Relaxed surfaces of SnF3Cl (I41/a)

Miller indices refer to the conventional cell with roughly a = 10.7 Å, c = 16.3 Å. A slab's termination, or an adsorbate's site, needn't be the most stable one. Unless it was free, the lattice is the bulk crystal's, which may come from another functional.

A (101) slab (16 Cl, 48 F and 16 Sn atoms), relaxed in r2SCAN with the first 46 atoms held:
80
Lattice="10.5496 0 0 -5.2748 9.8238 0 0 0 32.9492" pbc="T T F"
F 6.478 2.378 11.561
Cl -3.199 7.27 11.929
F 4.478 8.886 11.99
F -1.972 3.903 12.101
F 4.115 3.345 12.228
Cl 1.156 2.039 12.43
F 4.478 0.887 13.152
Sn 5.578 2.409 13.389
F 6.088 4.423 13.532
Cl 3.199 6.028 13.88
Cl 7.35 1.627 14.59
F 4.461 3.231 14.938
Sn 4.972 5.246 15.081
F 6.072 6.768 15.318
Cl -1.156 5.616 16.04
F 6.434 4.31 16.243
F 1.972 3.752 16.369
Cl 3.199 0.385 16.541
F 0.797 8.593 16.48
F 4.072 5.277 16.909
Sn 7.96 4.677 17.543
F 8.578 2.896 17.713
F 6.088 1.38 17.847
Cl 4.119 8.427 17.828
Sn -0.303 9.452 17.758
F 1.724 6.238 17.932
Sn 2.59 4.352 18.054
F 6.999 6.449 18.066
F 4.115 3.018 18.272
F -1.203 7.783 18.504
F 6.478 4.032 18.866
F 1.16 8.796 19.098
F -1.724 5.365 19.304
Sn 2.685 7.462 19.316
F 3.551 5.576 19.438
F 4.461 0.61 19.523
Cl 1.156 3.388 19.542
Sn 5.578 2.362 19.612
F -3.303 8.918 19.657
Sn -2.685 7.137 19.827
F 1.203 6.537 20.461
Cl 7.35 1.605 20.829
F 4.478 3.221 20.89
F 3.303 8.062 21.001
F -1.16 7.504 21.127
Cl 6.431 6.198 21.33
Cl 4.225 1.482 7.208
F 8.155 0.325 7.32
F 1.121 0.266 7.385
F 6.049 4.516 7.601
Cl 3.142 6.124 7.668
Sn 2.598 0.554 8.546
Cl -1.178 4.227 8.887
Sn 4.932 5.366 8.867
F 6.071 7.103 8.937
F -1.99 8.629 8.88
F 6.961 2.108 9.063
F 1.718 2.389 9.143
Sn 7.846 0.234 9.161
F 4.113 8.788 9.376
F 4.077 3.692 9.612
F -4.086 9.775 10.042
F 6.418 4.695 10.218
Cl 0.941 8.899 10.183
F 3.524 1.243 10.35
F 8.853 1.436 10.437
Sn 7.922 3.366 10.411
F 4.449 6.358 10.617
Sn 5.616 8.091 10.703
F 1.981 4.771 10.806
Sn 2.585 2.975 10.911
F -0.807 5.013 21.986
Sn 0.3 6.519 22.284
F 0.758 8.49 22.561
Cl 3.758 0.834 22.905
Cl 2.058 5.712 23.491
F -0.848 7.224 23.878
Sn -0.381 9.202 24.227
F 1.299 9.609 24.974
F -1.4 9.051 25.814

A (001) slab (16 Cl, 48 F and 16 Sn atoms), relaxed in r2SCAN:
80
Lattice="10.5496 0 0 0 10.5496 0 0 0 32.8348" pbc="T T F"
F 10.481 2.004 7.272
F 0.069 8.546 7.272
F 1.142 0.411 9.015
Sn 9.952 1.581 9.035
Sn 0.598 8.969 9.035
F 9.407 10.138 9.015
Cl 7.865 2.506 9.107
Cl 2.685 8.044 9.107
F 0.575 2.985 10.035
F 9.975 7.564 10.035
F 9.909 1.149 11.074
F 0.641 9.4 11.074
F 3.219 4.757 11.195
F 7.33 5.792 11.195
F 9.375 3.746 11.792
F 1.175 6.804 11.792
Cl 2.538 1.526 12.108
Sn 0.494 2.53 12.086
Sn 10.056 8.02 12.086
Cl 8.011 9.023 12.108
Sn 7.876 4.785 12.701
Sn 2.674 5.764 12.701
Cl 6.366 3.074 12.767
F 1.155 4.339 12.776
F 9.395 6.211 12.776
Cl 4.184 7.476 12.767
F 10.186 1.991 13.684
F 0.364 8.559 13.684
F 3.495 4.563 14.187
F 7.055 5.986 14.187
F 8.809 4.303 14.495
F 1.741 6.246 14.495
F 4.324 2.041 15.416
F 6.226 8.509 15.416
F 6.412 4.078 15.825
F 4.138 6.472 15.825
Cl 1.106 3.374 16.043
Sn 2.588 5.098 15.999
Sn 7.962 5.452 15.999
Cl 9.443 7.176 16.043
Cl 7.176 1.106 16.792
Sn 5.452 2.588 16.835
Sn 5.098 7.962 16.835
Cl 3.374 9.443 16.792
F 4.078 4.138 17.01
F 6.472 6.412 17.01
F 8.509 4.324 17.419
F 2.041 6.226 17.419
F 4.303 1.741 18.34
F 6.246 8.809 18.34
F 5.986 3.495 18.648
F 4.563 7.055 18.648
F 1.991 0.364 19.151
F 8.559 10.186 19.151
F 6.211 1.155 20.059
Sn 4.785 2.674 20.134
Cl 3.074 4.184 20.068
Cl 7.476 6.366 20.068
Sn 5.764 7.876 20.134
F 4.339 9.395 20.059
Sn 8.02 0.494 20.748
Cl 9.023 2.538 20.727
Cl 1.526 8.011 20.727
Sn 2.53 10.056 20.748
F 3.746 1.175 21.043
F 6.804 9.375 21.043
F 5.792 3.219 21.64
F 4.757 7.33 21.64
F 1.149 0.641 21.761
F 9.4 9.909 21.761
F 7.564 0.575 22.8
F 2.985 9.975 22.8
Cl 2.506 2.685 23.728
Cl 8.044 7.865 23.728
Sn 1.581 0.598 23.8
F 10.138 1.142 23.82
F 0.411 9.407 23.82
Sn 8.969 9.952 23.8
F 2.004 0.069 25.562
F 8.546 10.481 25.562

A (001) slab (24 Cl, 72 F and 24 Sn atoms), relaxed in r2SCAN:
120
Lattice="10.5496 0 0 0 10.5496 0 0 0 41.1223" pbc="T T F"
F 10.483 2.01 7.276
F 0.066 8.539 7.276
F 1.142 0.413 9.014
Sn 9.95 1.58 9.035
Sn 0.599 8.969 9.035
F 9.408 10.137 9.014
Cl 7.862 2.502 9.103
Cl 2.688 8.048 9.103
F 0.571 2.981 10.043
F 9.978 7.568 10.043
F 9.898 1.146 11.073
F 0.652 9.404 11.073
F 3.224 4.746 11.205
F 7.326 5.803 11.205
F 9.368 3.754 11.794
F 1.182 6.796 11.794
Cl 2.516 1.511 12.137
Sn 0.477 2.525 12.094
Sn 10.073 8.024 12.094
Cl 8.034 9.039 12.137
Sn 7.876 4.799 12.711
Sn 2.674 5.751 12.711
Cl 6.371 3.083 12.787
F 1.15 4.331 12.777
F 9.4 6.219 12.777
Cl 4.179 7.467 12.787
F 10.148 1.992 13.682
F 0.402 8.558 13.682
F 3.503 4.538 14.185
F 7.047 6.012 14.185
F 8.812 4.34 14.507
F 1.738 6.21 14.507
F 4.394 1.994 15.429
F 6.156 8.556 15.429
F 6.427 4.102 15.831
F 4.122 6.448 15.831
Cl 1.127 3.308 16.017
Sn 2.593 5.046 16.001
Sn 7.956 5.503 16.001
Cl 9.422 7.241 16.017
Cl 7.27 1.128 16.788
Sn 5.515 2.581 16.837
Sn 5.034 7.968 16.837
Cl 3.279 9.422 16.788
F 4.085 4.091 17.01
F 6.464 6.459 17.01
F 8.531 4.392 17.422
F 2.019 6.158 17.422
F 4.415 1.722 18.373
F 6.135 8.828 18.373
F 6.051 3.538 18.609
F 4.499 7.011 18.609
F 1.969 0.782 19.577
F 8.581 9.768 19.577
F 6.419 1.207 19.966
F 4.13 9.343 19.966
Sn 4.947 2.681 20.146
Sn 5.603 7.869 20.146
Cl 3.172 4.11 20.175
Cl 7.378 6.44 20.175
Cl 9.385 2.103 20.947
Cl 1.165 8.447 20.947
Sn 7.955 0.328 20.977
Sn 2.594 10.222 20.977
F 4.068 1.144 21.157
F 6.482 9.405 21.157
F 6.056 3.306 21.545
F 4.493 7.244 21.545
F 1.736 0.776 22.514
F 8.813 9.774 22.514
F 6.996 0.86 22.749
F 3.553 9.69 22.749
F 0.883 3.256 23.7
F 9.667 7.294 23.7
F 9.366 1.19 24.112
F 1.184 9.36 24.112
Sn 2.694 0.24 24.285
Cl 4.147 1.995 24.334
Cl 6.403 8.554 24.334
Sn 7.856 10.309 24.285
Sn 10.321 2.682 25.121
Cl 8.583 4.147 25.106
Cl 1.966 6.402 25.106
Sn 0.228 7.868 25.121
F 1.173 1.153 25.291
F 9.377 9.397 25.291
F 7.269 0.881 25.693
F 3.281 9.669 25.693
F 0.935 3.537 26.615
F 9.615 7.013 26.615
F 9.813 1.772 26.937
F 0.737 8.778 26.937
F 3.283 4.873 27.44
F 7.267 5.677 27.44
Cl 2.192 1.096 28.335
F 9.606 4.125 28.346
F 0.944 6.424 28.346
Cl 8.358 9.454 28.335
Sn 0.476 2.601 28.412
Sn 10.073 7.949 28.412
Cl 6.786 2.759 28.986
Sn 7.8 4.798 29.029
Sn 2.749 5.751 29.029
Cl 3.764 7.791 28.986
F 1.521 4.093 29.328
F 9.029 6.457 29.328
F 10.021 2.051 29.918
F 0.529 8.499 29.918
F 4.129 4.623 30.049
F 6.421 5.926 30.049
F 8.256 4.704 31.079
F 2.294 5.846 31.079
Cl 2.773 2.587 32.019
Cl 7.777 7.963 32.019
F 5.687 4.133 32.108
Sn 3.694 4.675 32.087
Sn 6.855 5.874 32.087
F 4.862 6.416 32.108
F 3.265 5.208 33.847
F 7.285 5.341 33.847

A (211) slab (24 Cl, 72 F and 24 Sn atoms), relaxed in r2SCAN with the first 62 atoms held:
120
Lattice="11.1503 0 0 -3.8216 18.2295 0 0 0 30.0568" pbc="T T F"
Sn 6.974 1.472 11.499
F 4.958 0.963 11.62
F 4.238 3.79 11.678
F 8.808 10.23 11.689
F 8.835 1.37 11.827
Sn -0.271 10.138 11.842
Sn 5.017 10.457 11.911
F 3.911 8.731 12.277
F -0.034 11.963 12.286
F 6.312 5.77 12.361
F 8.298 7.829 12.545
F 6.575 3.069 12.7
Cl 9.372 4.782 12.795
Cl 3.512 11.905 12.823
Cl 1.089 16.139 12.929
Cl 1.853 1.541 13.133
Sn 5.059 4.386 13.276
F 6.841 0.528 13.358
F 6.063 10.07 13.617
Sn 7.845 6.212 13.699
Cl -0.099 9.057 13.841
Cl 7.993 12.689 14.045
Cl 3.532 5.816 14.18
Cl 5.57 16.922 14.152
F 6.329 7.529 14.275
F 4.606 2.769 14.43
F 6.592 4.828 14.614
F 8.993 1.867 14.698
F -2.034 16.865 14.688
Sn 7.886 0.141 15.064
Sn 2.024 0.46 15.133
F 4.069 9.228 15.148
F 4.096 0.368 15.286
F 8.665 6.808 15.297
F 7.946 9.635 15.355
Sn 5.93 9.126 15.476
F 0.135 3.472 15.623
F 6.616 1.66 15.73
F 0.128 0.826 15.782
F 2.788 17.244 15.89
Sn 8.143 11.59 16.037
F 2.648 2.119 16.226
F 6.127 11.081 16.158
F 5.407 13.908 16.215
Sn 4.72 2.027 16.38
Sn 10.008 2.345 16.448
F -1.147 11.488 16.365
F 8.901 0.619 16.815
F 4.956 3.851 16.824
F 7.481 15.888 16.898
F -1.683 17.947 17.082
F 7.744 13.187 17.238
Cl -0.609 14.9 17.333
Cl 8.503 3.793 17.361
Cl 6.08 8.027 17.467
Cl 3.022 11.659 17.671
Sn 6.228 14.504 17.813
F 8.01 10.646 17.896
F -0.097 1.959 18.155
Sn -2.137 16.33 18.237
Cl 4.891 0.946 18.379
Cl 1.834 4.577 18.583
F 0.202 11.412 7.224
F 1.194 13.934 7.761
F 3.248 15.964 7.95
Cl 4.162 12.749 8.231
Cl 8.008 9.687 8.599
Sn 0.031 12.526 8.719
F 1.907 8.699 8.882
Sn 2.825 14.438 8.995
Cl -1.814 13.768 9.113
Cl 6.764 2.522 9.493
Cl 4.457 6.789 9.744
F 1.191 15.717 9.674
F -0.374 10.941 9.883
F 1.52 12.962 9.971
F -0.545 17.766 10.026
F 7.985 6.752 10.129
F 4.054 10.004 10.166
Sn 2.855 8.271 10.478
Sn 8.189 8.575 10.59
F -0.894 8.503 10.725
F 3.454 14.906 10.73
F 2.899 17.771 10.66
Sn 0.978 17.215 10.967
F 6.315 11.607 11.138
F 6.317 8.95 11.25
F 1.622 9.846 11.255
F 1.65 7.178 11.466
Cl -0.574 8.794 18.66
Cl 4.693 15.956 18.674
F -3.661 17.643 18.799
F 5.731 12.955 19.044
F 7.748 14.955 19.154
F -0.833 11.936 19.261
F 9.027 1.073 19.636
Sn -2.017 10.305 19.587
Sn 3.196 10.711 19.7
F 5.286 10.569 19.771
F -1.314 16.964 19.816
Sn 10.878 0.989 20.018
F 1.72 1.535 19.965
F 3.218 8.858 20.004
F 1.486 13.304 20.067
F 7.851 11.867 20.198
F 7.796 9.222 20.382
F 1.379 10.762 20.491
Sn 1.888 3.527 20.594
F -0.118 2.921 20.723
F 3.855 12.082 21.022
Sn 5.995 12.103 20.956
F 3.627 3.023 21.134
Sn 0.136 12.434 21.113
F -1.11 10.754 21.383
F 6.113 13.911 21.486
Cl -1.401 14.057 21.621
Cl 7.213 18.115 22.005
F 1.462 4.612 22.079
F 1.006 12.121 22.77
Cl 6.222 10.883 22.862

A (112) slab (16 Cl, 48 F and 16 Sn atoms), relaxed in r2SCAN with the first 45 atoms held:
80
Lattice="11.1503 0 0 0 14.9194 0 0 0 28.7677" pbc="T T F"
Sn 4.433 9.144 11.412
Cl 5.495 3.08 11.469
F 3.485 5.688 11.616
Sn 5.346 5.347 11.657
F 5.478 7.429 11.758
Sn 10.634 12.874 11.976
F 7.362 5.665 12.072
F 5.71 10.358 12.103
Cl 3.797 13.475 12.141
Cl 9.976 2.285 12.684
F 2.373 1.772 12.851
F 10.531 9.418 12.94
F 1.017 11.834 12.927
F 0.736 14.275 12.864
Cl 2.928 8.904 13.107
F 7.194 0.831 13.689
F 5.542 5.524 13.719
Cl 9.107 12.634 13.651
Sn 2.27 13.235 13.816
F 7.426 3.761 14.034
Sn 7.558 5.843 14.134
F 9.419 5.502 14.176
Cl 7.409 8.11 14.322
Sn 8.471 2.045 14.379
F 4.68 1.936 14.677
Sn 2.609 2.113 14.698
F 2.723 0.031 14.819
Cl 2.438 4.38 14.866
F 3.09 12.021 15.013
F 0.712 1.671 15.298
F 0.753 13.249 15.253
F 9.486 0.644 15.532
F 9.578 3.086 15.804
F 7.201 2.059 16.038
F 7.16 5.4 16.083
F 4.823 6.629 16.323
F 5.19 3.699 16.517
Cl 5.476 14.27 16.47
Sn 5.304 1.617 16.638
F 3.233 1.794 16.659
Sn 10.593 1.684 16.957
Cl 0.504 10.54 17.014
Sn 0.355 12.806 17.202
F 9.644 13.147 17.16
F 0.488 14.889 17.302
Cl 3.963 10.192 7.248
F 7.603 8.373 7.809
F 1.139 8.634 8.105
Sn 2.353 9.884 8.86
F 1.348 11.51 8.89
Cl 7.503 11.848 8.913
F 9.738 9.45 9.172
Sn 7.668 9.615 9.204
F 5.805 5.751 9.84
F 5.826 9.15 9.786
F 3.36 8.315 9.888
F 3.534 10.699 10.397
F 10.563 13.907 10.424
F 1.123 9.52 10.619
Cl 10.417 6.779 10.851
F 10.242 11.189 10.981
Sn 10.414 9.034 11.089
F 8.268 9.197 11.086
Sn 5.636 5.414 17.521
F 0.747 2.859 17.665
F 2.315 13.099 17.691
Cl 10.142 5.547 18.082
F 6.82 6.881 18.421
F 5.578 1.967 18.478
F 7.173 4.478 18.498
Cl 9.089 1.447 18.654
Cl 4.128 5.164 19.215
F 0.482 12.928 19.278
Sn 8.368 5.976 19.435
F 3.676 11.741 19.596
Cl 3.1 0.417 19.8
Sn 2.458 13.159 19.827
F 8.707 7.669 20.21
F 8.058 4.983 21.006
F 1.897 12.793 21.596

A (112) slab (24 Cl, 72 F and 24 Sn atoms), relaxed in r2SCAN with the first 43 atoms held:
120
Lattice="11.1503 0 0 0 14.9194 0 0 0 34.3121" pbc="T T F"
F 9.419 5.502 14.176
Cl 7.409 8.11 14.322
Sn 8.471 2.045 14.379
F 4.68 1.936 14.677
Sn 2.609 2.113 14.698
F 2.723 0.031 14.819
Cl 2.438 4.38 14.866
F 3.09 12.021 15.013
F 0.712 1.671 15.298
F 0.753 13.249 15.253
F 9.486 0.644 15.532
F 9.578 3.086 15.804
F 7.201 2.059 16.038
F 7.16 5.4 16.083
F 4.823 6.629 16.323
F 5.19 3.699 16.517
Cl 5.476 14.27 16.47
Sn 5.304 1.617 16.638
F 3.233 1.794 16.659
Sn 10.593 1.684 16.957
Cl 0.504 10.54 17.014
Sn 0.355 12.806 17.202
F 9.644 13.147 17.16
F 0.488 14.889 17.302
Sn 5.644 5.414 17.52
F 0.719 2.899 17.647
F 2.371 13.125 17.616
Cl 9.957 6.015 17.685
Cl 4.986 9.745 18.229
F 6.896 6.816 18.409
F 8.532 9.232 18.396
F 5.541 1.958 18.485
F 7.177 4.374 18.471
Cl 9.087 1.445 18.651
Cl 4.116 5.175 19.195
F 2.203 8.291 19.233
F 0.551 12.984 19.264
Sn 8.429 5.775 19.36
F 2.435 11.22 19.578
F 4.429 12.962 19.72
Sn 2.567 13.303 19.679
Cl 2.418 0.65 19.867
Sn 3.48 9.505 19.924
F 7.047 8.346 8.289
Cl 3.681 11.691 8.535
F 1.002 9.845 8.553
Cl 7.699 11.841 8.929
F 9.505 9.158 9.431
Sn 7.506 9.674 9.523
F 6.063 5.753 9.676
Sn 2.224 10.508 9.84
F 3.329 8.775 10.204
F 5.671 9.77 10.32
F 10.194 13.802 10.397
F 1.112 12.113 10.491
Cl 10.451 6.69 11.129
F 0.968 9.475 11.137
F 9.98 10.965 11.144
Sn 5.502 5.349 11.447
F 3.648 5.791 11.443
Sn 10.184 8.919 11.412
F 8.058 9.11 11.376
Cl 5.528 3.053 11.54
F 5.638 7.516 11.644
F 3.277 10.786 11.572
Sn 10.768 12.737 11.844
Sn 4.445 9.085 11.955
F 7.5 5.649 12.062
Cl 3.873 13.652 12.222
Cl 9.98 2.271 12.681
F 0.835 14.189 12.677
F 2.331 1.759 12.86
F 5.631 10.21 12.907
F 1.025 11.774 13.027
F 10.254 9.318 13.254
Cl 9.127 12.889 13.424
Cl 3.007 8.215 13.488
F 5.585 5.565 13.577
F 7.207 0.813 13.696
Sn 2.292 13.244 13.821
F 7.424 3.749 14.047
Sn 7.549 5.835 14.114
F 10.835 9.397 20.218
Sn 8.761 9.56 20.246
F 8.9 7.486 20.364
Cl 8.557 11.824 20.424
F 9.24 4.563 20.564
F 6.91 5.81 20.793
F 6.875 9.08 20.859
F 4.482 8.089 21.074
F 4.606 10.528 21.347
F 2.215 9.528 21.579
F 2.181 12.901 21.637
F 10.944 14.063 21.799
Cl 0.504 6.821 22.022
F 0.208 11.169 22.035
Sn 0.317 9.087 22.178
F 9.398 9.259 22.208
Cl 6.595 3.029 22.469
Sn 5.59 9.108 22.506
F 4.604 5.669 22.625
Sn 6.457 5.291 22.711
F 6.6 7.387 22.907
Sn 0.608 12.893 23.044
F 8.408 5.564 23.248
F 6.892 10.289 23.212
Cl 5.124 12.956 23.723
F 1.763 14.396 23.921
F 0.571 9.461 24.017
F 2.139 11.996 24.055
Cl 4.064 8.908 24.191
Cl 10.218 12.652 24.706
F 6.539 5.377 24.794
Sn 3.313 13.535 24.968
F 9.603 4.102 25.21
Cl 9.296 7.744 25.331
Sn 8.499 5.618 25.385
F 3.705 0.351 25.614
F 2.873 12.68 26.586
F 7.887 5.371 27.158

A (121) slab (24 Cl, 72 F and 24 Sn atoms), relaxed in r2SCAN with the first 40 atoms held:
120
Lattice="11.1503 0 0 3.8216 18.2295 0 0 0 27.3976" pbc="T T F"
F 4.373 4.038 11.703
Cl 9.297 7.114 11.732
F 6.544 8.899 11.678
F 8.25 3.613 11.869
F 11.016 10.258 11.946
Sn 6.389 3.79 12.163
F 2.157 8.499 12.529
F 6.194 11.407 12.461
F 5.991 1.831 12.557
F 4.309 6.608 12.638
F 9.829 17.461 12.598
Cl 2.648 11.769 12.861
Cl 9.317 13.203 13.089
Sn 4.475 0.525 13.158
Sn 12.293 10.124 13.336
F 4.534 9.133 13.37
F 8.502 9.808 13.358
Sn 6.431 9.861 13.528
F 11.903 15.634 13.622
Cl 6.769 17.129 13.624
Cl 8.788 0.621 13.773
F 3.654 2.115 13.776
Sn 9.126 7.888 13.869
F 7.055 7.941 14.04
F 11.022 8.617 14.027
Sn 3.264 7.625 14.061
Sn 11.082 17.224 14.24
Cl 6.24 4.546 14.308
Cl 1.759 5.981 14.536
F 5.727 0.288 14.8
F 11.247 11.142 14.76
F 9.566 15.919 14.841
F 9.362 6.343 14.936
F 2.249 9.25 14.869
Sn 9.167 13.959 15.234
F 4.541 7.492 15.452
F 7.306 14.136 15.529
F 9.012 8.851 15.72
Cl 6.259 10.636 15.665
F 11.183 13.711 15.695
F 1.553 0.459 7.042
Cl 8.459 17.102 7.268
F 6.13 2.066 7.473
F 3.605 13.135 7.737
F 5.642 15.077 7.705
F 1.051 3.087 7.821
F 8.217 0.08 8.142
F 4.871 10.082 8.16
Cl 9.037 3.312 8.405
Cl 4.318 5.104 8.547
Sn 1.369 1.411 8.669
F 10.672 0.337 8.767
F 3.483 1.52 8.778
F 6.623 7.684 8.771
Cl 12.87 10.532 8.77
F 14.25 15.842 8.788
Sn 7.363 1.844 8.89
Sn 3.717 11.555 9.02
Sn 4.576 14.52 9.149
F 5.456 12.578 9.201
Cl 7.782 10.626 9.437
Sn 7.979 17.901 9.351
F 5.961 17.757 9.465
F 6.023 0.49 9.648
Sn 6.025 9.2 9.73
Sn 13.127 17.449 9.706
F 3.221 13.179 10.146
Cl 11.472 15.918 10.081
F 6.327 3.039 10.221
F 4.52 7.871 10.272
F 8.435 0.955 10.441
F 4.539 10.455 10.54
F 8.29 16.395 10.467
Sn 4.175 5.85 10.687
Cl 1.037 2.125 10.832
F 2.324 6.09 10.995
F 3.988 0.688 11.202
F 6.183 5.627 11.153
Cl 5.43 15.111 11.156
F 14.258 17.296 11.214
F 1.298 0.453 16.184
Cl 10.127 2.639 16.242
F 9.374 12.123 16.244
F 11.569 17.062 16.196
F 13.232 11.659 16.402
Cl 3.369 15.625 16.566
Sn 11.381 11.899 16.711
F 7.267 1.355 16.931
F 11.017 7.295 16.858
F 7.122 16.795 16.957
F 11.036 9.879 17.126
F 9.229 14.711 17.176
Cl 4.084 1.832 17.316
F 1.185 4.57 17.252
Sn 2.429 0.301 17.691
Sn 9.531 8.55 17.668
F 9.534 17.26 17.75
F 13.417 18.222 17.933
Cl 7.774 7.123 17.961
Sn 11.4 18.078 18.047
Sn 10.981 3.23 18.249
F 10.1 5.171 18.197
Sn 11.84 6.194 18.377
Sn 8.194 15.905 18.508
F 1.306 1.907 18.609
Cl 2.686 7.218 18.627
F 8.934 10.066 18.626
F 12.074 16.229 18.62
F 4.885 17.412 18.63
Sn 14.188 16.339 18.728
Cl 11.238 12.646 18.851
Cl 6.52 14.438 18.992
F 10.686 7.668 19.238
F 7.34 17.669 19.256
F 3.355 14.662 19.577
F 9.914 2.672 19.693
F 11.951 4.614 19.66
F 9.427 15.683 19.924
Cl 7.098 0.647 20.129
F 14.003 17.29 20.356

A (100) slab (16 Cl, 48 F and 16 Sn atoms), relaxed in r2SCAN with the first 30 atoms held:
80
Lattice="10.5496 0 0 0 16.575 0 0 0 25.7488" pbc="T T F"
F 6.088 6.341 10.94
F 0.813 14.378 10.94
F 6.072 9.277 11.188
F 0.797 11.441 11.188
Cl 6.431 0.406 11.291
Cl 1.156 3.737 11.291
Sn 4.972 7.866 11.805
Sn 10.247 12.852 11.805
Sn 5.578 4.565 11.901
Sn 0.303 16.154 11.901
Cl 9.393 8.694 12.415
Cl 4.119 12.025 12.415
F 9.753 0.99 12.518
F 4.478 3.154 12.518
F 4.461 6.09 12.766
F 9.736 14.628 12.766
Cl 7.35 4.55 13.334
F 6.434 7.701 13.287
F 4.072 8.874 13.331
F 9.347 11.844 13.331
F 1.16 13.018 13.287
Cl 2.075 16.169 13.334
F 1.972 7.298 13.694
F 1.724 10.234 13.677
F 6.999 10.485 13.677
F 7.247 13.421 13.694
Sn 7.96 8.709 14.187
Sn 2.685 12.01 14.187
Sn 2.59 8.709 14.793
Sn 7.864 12.01 14.793
Cl 3.755 0.641 6.806
Cl 9.029 3.503 6.806
F 6.148 4.671 8.066
F 2.671 4.757 8.084
F 0.873 16.047 8.066
F 7.946 15.962 8.084
F 6.818 1.904 8.452
F 1.543 2.239 8.452
Sn 2.45 0.344 8.669
Sn 7.725 3.799 8.669
Sn 7.862 0.531 9.563
Sn 2.587 3.613 9.563
F 3.649 1.943 9.694
F 8.924 2.2 9.694
F 8.703 5.056 9.705
F 3.428 15.663 9.705
F 4.151 4.629 10.379
Cl 3.182 7.854 10.392
Cl 8.457 12.865 10.392
F 9.426 16.09 10.379
F 1.325 0.591 10.466
F 6.6 3.553 10.466
F 8.587 7.303 15.287
F 8.823 10.237 15.306
F 3.549 10.482 15.306
F 3.312 13.415 15.287
Cl 3.338 4.295 15.58
F 6.474 8.865 15.647
F 1.199 11.853 15.647
Cl 8.613 16.423 15.58
F 4.098 7.679 15.696
F 9.373 13.04 15.696
F 6.085 6.078 16.229
F 0.81 14.641 16.229
Cl 1.148 8.698 16.56
Cl 6.422 12.021 16.56
F 1.267 0.663 16.736
F 6.542 3.48 16.736
Sn 5 4.508 17.109
Sn 10.275 16.211 17.109
Sn 5.583 7.844 17.172
Sn 0.308 12.875 17.172
F 4.495 9.263 17.789
F 9.769 11.455 17.789
F 4.497 6.318 18.042
F 9.772 14.401 18.042
Cl 7.362 7.806 18.599
Cl 2.087 12.913 18.599
F 9.87 0.399 18.788
F 4.595 3.745 18.788

A (301) slab (24 Cl, 72 F and 24 Sn atoms), relaxed in r2SCAN with the first 71 atoms held:
120
Lattice="10.5496 0 0 -5.2748 25.4158 0 0 0 28.9733" pbc="T T F"
F 1.972 24.613 11.541
Sn 5.578 8.232 11.625
Cl 6.431 12.427 11.892
Cl -2.075 16.671 11.853
F 6.999 2.073 12.134
F 4.072 3.72 12.13
F 0.813 15.047 12.088
F 1.724 2.318 12.186
F 4.461 6.561 12.155
Sn 2.685 0.475 12.317
F 6.434 4.877 12.331
F 4.478 9.485 12.522
Sn 0.303 13.11 12.66
F 1.972 5.187 12.812
Sn 7.864 0.349 12.91
F 0.797 17.868 12.941
Cl 3.199 21.52 12.881
Sn 7.96 3.704 13.002
Cl 7.35 7.95 13.03
F -0.797 11.601 12.971
F -1.972 24.282 13.1
Sn -0.303 16.359 13.252
F 6.072 19.985 13.39
Sn 2.59 3.579 13.595
F 4.115 24.592 13.581
F 3.551 1.735 13.726
F 1.203 0.333 13.782
F 8.825 1.98 13.777
F -0.813 14.423 13.823
F -4.461 22.909 13.756
Cl 4.119 17.042 14.02
Cl 2.075 12.798 14.059
Sn 4.972 21.237 14.287
F 6.478 3.239 14.398
F 8.578 4.857 14.371
Cl 1.156 25.383 14.64
F 4.115 4.378 14.684
F 1.16 15.89 14.667
Cl -1.156 20.301 14.711
F 7.247 15.411 14.981
F -1.203 17.029 14.953
Sn -4.972 24.447 15.065
Cl 1.156 3.225 15.332
Cl 3.199 7.47 15.293
F 6.088 5.845 15.528
F -3.551 18.287 15.574
F 1.724 18.532 15.626
F 4.072 19.934 15.57
F 4.461 22.775 15.595
Sn 2.685 16.689 15.757
F -4.115 21.091 15.771
F 9.753 0.283 15.962
Sn 5.578 3.908 16.1
Cl -2.075 12.318 16.321
Sn -2.685 16.563 16.35
F 1.972 21.401 16.252
F 4.478 2.4 16.411
F 6.072 8.666 16.38
Sn -2.59 19.918 16.442
F 3.303 15.08 16.54
Cl -3.199 24.164 16.47
Sn 4.972 7.158 16.692
F 0.797 10.783 16.83
F -1.16 15.39 17.021
Sn 2.59 19.793 17.035
F 0.813 13.707 17.196
F 1.203 16.547 17.222
F 3.551 17.95 17.165
F -1.724 18.195 17.217
F 4.461 5.221 17.263
Cl 7.35 3.596 17.499
Cl 1.644 11.814 6.728
Cl -1.465 10.051 6.92
F 6.163 8.888 7.85
F 2.087 8.185 8.19
Sn 7.711 9.592 8.703
F 6.976 11.567 8.702
Sn 1.183 12.177 8.927
F -0.767 12.667 8.935
F 1.943 13.884 9.222
F 0.567 10.236 9.308
F 7.568 14.26 9.263
Cl 3.146 5.317 9.48
F 8.556 8.098 9.537
F 2.894 10.914 9.559
Sn 2.184 9.06 9.841
F 6.075 3.797 9.941
F 4.064 8.414 10.153
F -1.854 10.769 10.249
Sn -2.608 12.647 10.162
F 6.06 6.693 10.309
F 6.418 9.55 10.389
Cl 4.32 0.905 10.742
Sn 4.955 5.023 10.843
F 1.089 12.192 11.006
F -4.023 25.254 11.214
Cl 9.419 3.924 11.27
F -1.165 13.57 11.297
Cl 1.296 8.409 11.804
Sn -0.323 12.029 17.717
F 6.461 19.448 17.824
F -1.988 21.065 17.821
Cl 6.432 16.181 18.083
F 4.085 20.596 18.16
Sn 0.305 15.258 18.511
F 4.94 7.414 18.563
Cl 3.722 24.143 18.687
Cl 1.137 19.436 18.757
F -0.814 13.632 19.022
F -4.516 22.016 19.096
F -0.37 11.067 19.34
F -0.755 16.548 19.402
Sn 5.584 20.074 19.549
F 4.482 18.559 19.817
Cl 2.092 14.888 19.877
Sn 4.918 23.274 20.412
F 4.463 21.304 20.811
Cl -3.191 19.752 20.943
F -3.947 23.956 20.906
F 3.946 23.703 21.977
